Relaxed structures: R-3m Sr3P2O8(0001) on Fddd RuAl2(001)

3 cells of Sr3P2O8(0001) on 4 of RuAl2(001), with [10-10] along [110]; the film is strained by +1.2% and −1.0% in the plane and +0.2% along its normal. The learned potential PET-MAD placed the film on the substrate, for up to three pairs of terminations. DFT then relaxed up to 6 Å on each side of the interface, with the rest of the substrate held and the rest of the film rigid, and the same atoms of each slab alone.

The interface (88 Al, 72 O, 18 P, 44 Ru and 27 Sr atoms), relaxed in r2SCAN+rVV10:
249
Lattice="9.2459 0 0 4.4688 8.0941 0 0 0 56" pbc="T T F"
Al 3.486 0.654 6.539
Al 8.109 0.654 6.539
Al 3.365 3.387 6.536
Al 7.988 3.387 6.536
Al 5.72 4.701 6.539
Al 10.343 4.701 6.539
Al 5.599 7.434 6.536
Al 10.222 7.434 6.536
Ru 1.117 2.02 6.737
Ru 5.74 2.02 6.737
Ru 3.351 6.067 6.737
Ru 7.974 6.067 6.737
Al 2.26 1.321 8.805
Al 6.883 1.321 8.805
Al 4.587 2.719 8.803
Al 9.21 2.719 8.803
Al 4.494 5.368 8.805
Al 9.117 5.368 8.805
Al 6.821 6.766 8.803
Al 11.444 6.766 8.803
Ru 2.232 4.043 8.882
Ru 6.855 4.043 8.882
Ru 4.466 8.09 8.882
Ru 9.089 8.09 8.882
Al 4.566 1.334 11.01
Al 9.189 1.334 11.01
Al 2.29 2.709 11.01
Al 6.913 2.709 11.01
Ru 4.545 4.045 11.04
Ru 9.168 4.045 11.04
Al 6.8 5.381 11.01
Al 11.423 5.381 11.01
Al 4.525 6.756 11.01
Al 9.148 6.756 11.01
Ru 6.779 8.092 11.04
Ru 11.402 8.092 11.04
Al 1.172 0.692 13.201
Al 5.795 0.692 13.201
Ru 3.429 2.024 13.201
Ru 8.052 2.024 13.201
Al 5.686 3.356 13.201
Al 10.309 3.356 13.201
Al 3.406 4.739 13.201
Al 8.029 4.739 13.201
Ru 5.663 6.071 13.201
Ru 10.286 6.071 13.201
Al 7.92 7.403 13.201
Al 12.543 7.403 13.201
Al 3.483 0.692 15.394
Al 8.106 0.692 15.394
Ru 1.117 2.024 15.394
Ru 5.74 2.024 15.394
Al 3.374 3.356 15.394
Al 7.997 3.356 15.394
Al 5.718 4.739 15.394
Al 10.341 4.739 15.394
Ru 3.352 6.071 15.394
Ru 7.975 6.071 15.394
Al 5.609 7.403 15.394
Al 10.232 7.403 15.394
Ru 0 0 17.587
Ru 4.623 0 17.587
Al 2.257 1.332 17.587
Al 6.88 1.332 17.587
Al 4.6 2.715 17.587
Al 9.223 2.715 17.587
Ru 2.234 4.047 17.587
Ru 6.857 4.047 17.587
Al 4.492 5.379 17.587
Al 9.114 5.379 17.587
Al 6.835 6.762 17.587
Al 11.458 6.762 17.587
Ru 2.312 0 19.78
Ru 6.934 0 19.78
Al 4.569 1.332 19.78
Al 9.191 1.332 19.78
Al 2.289 2.715 19.78
Al 6.912 2.715 19.78
Ru 4.546 4.047 19.78
Ru 9.169 4.047 19.78
Al 6.803 5.379 19.78
Al 11.426 5.379 19.78
Al 4.523 6.762 19.78
Al 9.146 6.762 19.78
Al 1.172 0.692 21.973
Al 5.795 0.692 21.973
Ru 3.429 2.024 21.973
Ru 8.052 2.024 21.973
Al 5.686 3.356 21.973
Al 10.309 3.356 21.973
Al 3.406 4.739 21.973
Al 8.029 4.739 21.973
Ru 5.663 6.071 21.973
Ru 10.286 6.071 21.973
Al 7.92 7.403 21.973
Al 12.543 7.403 21.973
Ru 5.743 2.027 24.149
Ru 3.354 6.071 24.148
Al 3.488 0.689 24.164
Al 8.113 0.689 24.158
Ru 10.356 2.025 24.163
Al 3.378 3.349 24.161
Al 8.023 3.349 24.194
Al 5.723 4.74 24.16
Al 10.344 4.741 24.157
Ru 7.977 6.072 24.159
Al 5.606 7.407 24.181
Al 10.229 7.404 24.153
Ru 4.652 0.001 26.338
Al 2.26 1.345 26.349
Al 6.874 1.312 26.34
Ru 2.23 4.04 26.313
Ru 6.852 4.054 26.326
Al 11.462 6.786 26.335
Ru 9.217 0.004 26.352
Al 4.611 2.7 26.369
Al 4.481 5.395 26.367
Al 9.123 5.378 26.37
Al 6.843 6.74 26.374
Al 9.214 2.638 26.486
Ru 2.301 0.022 28.431
Al 11.47 5.353 28.44
Al 6.9 2.742 28.464
Ru 4.543 4.047 28.486
Ru 9.164 4.088 28.502
Al 4.566 1.333 28.626
Al 2.219 2.715 28.616
Al 4.527 6.791 28.595
Al 9.047 6.792 28.624
Ru 11.371 8.081 28.604
Al 6.829 5.387 28.662
Al 9.261 1.355 29.098
O 11.395 8.06 30.887
O 9.098 1.236 30.975
Sr 2.27 0.073 31.51
Sr 6.569 2.987 31.633
Sr 11.197 5.404 31.556
P 8.188 0.213 31.751
O 2.124 2.739 31.991
O 4.233 4.097 32.012
O 6.751 5.572 32.038
O 8.966 6.758 31.998
O 4.184 7.016 31.981
O 4.358 1.603 32.231
O 8.875 4.262 32.266
P 3.533 2.854 32.601
P 8.176 5.588 32.623
O 7.766 0.899 33.069
Sr 5.25 0.081 33.94
O 1.811 0.278 33.927
Sr 9.767 2.708 33.925
Sr 5.068 5.542 33.918
O 11.258 5.852 33.932
O 6.459 3.191 33.977
O 3.392 3.021 34.127
O 8.1 5.819 34.143
P 1.99 0.227 35.45
P 6.58 2.981 35.478
P 11.207 5.665 35.454
O 3.469 0.242 35.885
O 5.905 1.657 35.92
O 8.065 2.904 35.916
O 10.463 4.384 35.878
O 1.261 1.472 36.036
O 3.409 5.644 35.991
O 10.486 6.914 36.038
O 5.758 7.053 35.986
O 5.877 4.195 36.13
Sr 8.201 0.235 36.514
Sr 3.526 2.933 36.514
Sr 8.098 5.631 36.514
Sr 5.11 0.242 38.08
Sr 9.681 2.94 38.08
Sr 5.007 5.638 38.08
O 0.576 0.264 38.61
O 2.773 1.494 38.608
O 7.319 1.665 38.631
O 5.148 2.962 38.61
O 7.345 4.192 38.608
O 2.644 4.363 38.631
O 9.719 5.66 38.61
O 11.916 6.89 38.608
O 7.216 7.061 38.631
P 2.03 0.245 39.139
P 6.602 2.943 39.139
P 11.173 5.641 39.139
O 5.125 0.224 40.519
O 9.696 2.922 40.519
O 5.022 5.62 40.519
Sr 8.196 0.236 40.594
Sr 3.522 2.934 40.594
Sr 8.093 5.632 40.594
O 2.022 0.262 40.669
O 6.593 2.96 40.669
O 11.165 5.658 40.669
P 5.117 0.234 42.048
P 9.688 2.932 42.048
P 5.014 5.63 42.048
O 6.57 0.214 42.578
O 4.4 1.511 42.561
O 8.944 1.682 42.576
O 1.896 2.912 42.578
O 8.971 4.209 42.561
O 4.269 4.38 42.576
O 6.468 5.61 42.578
O 4.297 6.907 42.561
O 8.841 7.078 42.576
Sr 2.037 0.235 43.109
Sr 6.608 2.933 43.109
Sr 11.18 5.631 43.109
Sr 8.192 0.242 44.675
Sr 3.517 2.94 44.675
Sr 8.089 5.638 44.675
O 3.651 0.247 45.187
O 5.83 1.513 45.186
O 1.168 1.684 45.206
O 8.223 2.945 45.187
O 10.402 4.211 45.186
O 5.739 4.382 45.206
O 3.549 5.643 45.187
O 5.728 6.909 45.186
O 10.311 7.08 45.206
P 5.106 0.252 45.702
P 9.678 2.95 45.702
P 5.003 5.648 45.702
O 8.207 0.22 47.097
O 3.532 2.918 47.097
O 8.104 5.616 47.097
Sr 2.022 0.254 47.23
O 5.098 0.268 47.235
Sr 6.594 2.952 47.23
O 9.669 2.966 47.235
Sr 11.165 5.65 47.23
O 4.995 5.664 47.235
P 8.193 0.242 48.639
P 3.519 2.94 48.639
P 8.09 5.638 48.639
O 0.387 0.234 49.188
O 7.474 1.51 49.151
O 2.779 1.702 49.184
O 4.958 2.932 49.188
O 2.8 4.208 49.151
O 7.351 4.4 49.184
O 9.53 5.63 49.188
O 7.371 6.906 49.151
O 11.922 7.098 49.184
Sr 5.108 0.255 49.543
Sr 9.679 2.953 49.543
Sr 5.005 5.651 49.543

The strained slab of R-3m Sr3P2O8(0001) alone (72 O, 18 P and 27 Sr atoms), relaxed in r2SCAN+rVV10:
117
Lattice="9.2459 0 0 4.4688 8.0941 0 0 0 32" pbc="T T F"
Sr 2.047 0.208 7.052
Sr 6.619 2.907 7.053
Sr 11.19 5.604 7.052
O 6.765 0.196 7.382
O 8.918 1.47 7.378
O 2.091 2.894 7.381
O 4.244 4.167 7.378
O 6.662 5.591 7.383
O 8.815 6.866 7.378
O 4.272 1.662 7.471
O 8.844 4.361 7.471
O 4.17 7.058 7.469
P 8.2 0.229 7.947
P 3.525 2.927 7.947
P 8.097 5.625 7.947
O 2.03 0.241 9.355
Sr 5.145 0.177 9.367
O 6.603 2.938 9.355
Sr 9.717 2.874 9.367
Sr 5.041 5.575 9.367
O 11.175 5.637 9.355
O 8.162 0.298 9.486
O 3.486 2.997 9.486
O 8.059 5.697 9.486
P 2.038 0.224 10.89
P 6.61 2.921 10.89
P 11.182 5.62 10.89
O 3.496 0.225 11.394
O 1.304 1.484 11.403
O 5.888 1.655 11.392
O 8.068 2.923 11.394
O 5.876 4.183 11.402
O 10.459 4.353 11.392
O 3.393 5.621 11.394
O 10.447 6.881 11.403
O 5.785 7.051 11.392
Sr 8.201 0.229 11.918
Sr 3.527 2.926 11.918
Sr 8.098 5.625 11.918
Sr 5.11 0.235 13.484
Sr 9.682 2.933 13.484
Sr 5.008 5.632 13.484
O 0.577 0.258 14.014
O 2.774 1.488 14.012
O 7.319 1.659 14.036
O 5.148 2.956 14.014
O 7.346 4.186 14.012
O 2.645 4.357 14.036
O 9.72 5.654 14.014
O 11.917 6.884 14.012
O 7.216 7.055 14.036
P 2.031 0.239 14.543
P 6.602 2.937 14.543
P 11.174 5.635 14.543
O 5.125 0.217 15.923
O 9.697 2.916 15.923
O 5.022 5.614 15.923
Sr 8.196 0.23 15.998
Sr 3.522 2.928 15.998
Sr 8.094 5.626 15.998
O 2.022 0.256 16.073
O 6.594 2.954 16.073
O 11.165 5.652 16.073
P 5.117 0.227 17.453
P 9.689 2.926 17.453
P 5.014 5.624 17.453
O 6.571 0.208 17.982
O 4.4 1.504 17.965
O 8.944 1.676 17.98
O 1.897 2.906 17.982
O 8.972 4.203 17.965
O 4.27 4.374 17.98
O 6.468 5.604 17.982
O 4.298 6.901 17.965
O 8.841 7.072 17.98
Sr 2.037 0.229 18.514
Sr 6.609 2.926 18.514
Sr 11.181 5.625 18.514
Sr 8.192 0.235 20.079
Sr 3.518 2.933 20.079
Sr 8.089 5.632 20.079
O 3.652 0.241 20.591
O 5.831 1.507 20.59
O 1.169 1.678 20.61
O 8.224 2.939 20.591
O 10.402 4.205 20.59
O 5.74 4.376 20.61
O 3.549 5.637 20.591
O 5.728 6.903 20.59
O 10.312 7.074 20.61
P 5.107 0.246 21.106
P 9.678 2.944 21.106
P 5.004 5.642 21.106
O 8.207 0.213 22.502
O 3.533 2.911 22.502
O 8.105 5.609 22.502
Sr 2.023 0.247 22.634
O 5.098 0.262 22.64
Sr 6.594 2.945 22.634
O 9.67 2.96 22.64
Sr 11.166 5.643 22.634
O 4.995 5.658 22.64
P 8.193 0.235 24.043
P 3.519 2.933 24.043
P 8.091 5.631 24.043
O 0.387 0.228 24.592
O 7.475 1.504 24.555
O 2.78 1.696 24.588
O 4.959 2.926 24.592
O 2.8 4.202 24.555
O 7.351 4.394 24.588
O 9.53 5.624 24.592
O 7.372 6.9 24.555
O 11.923 7.092 24.588
Sr 5.108 0.249 24.947
Sr 9.68 2.947 24.947
Sr 5.006 5.645 24.947
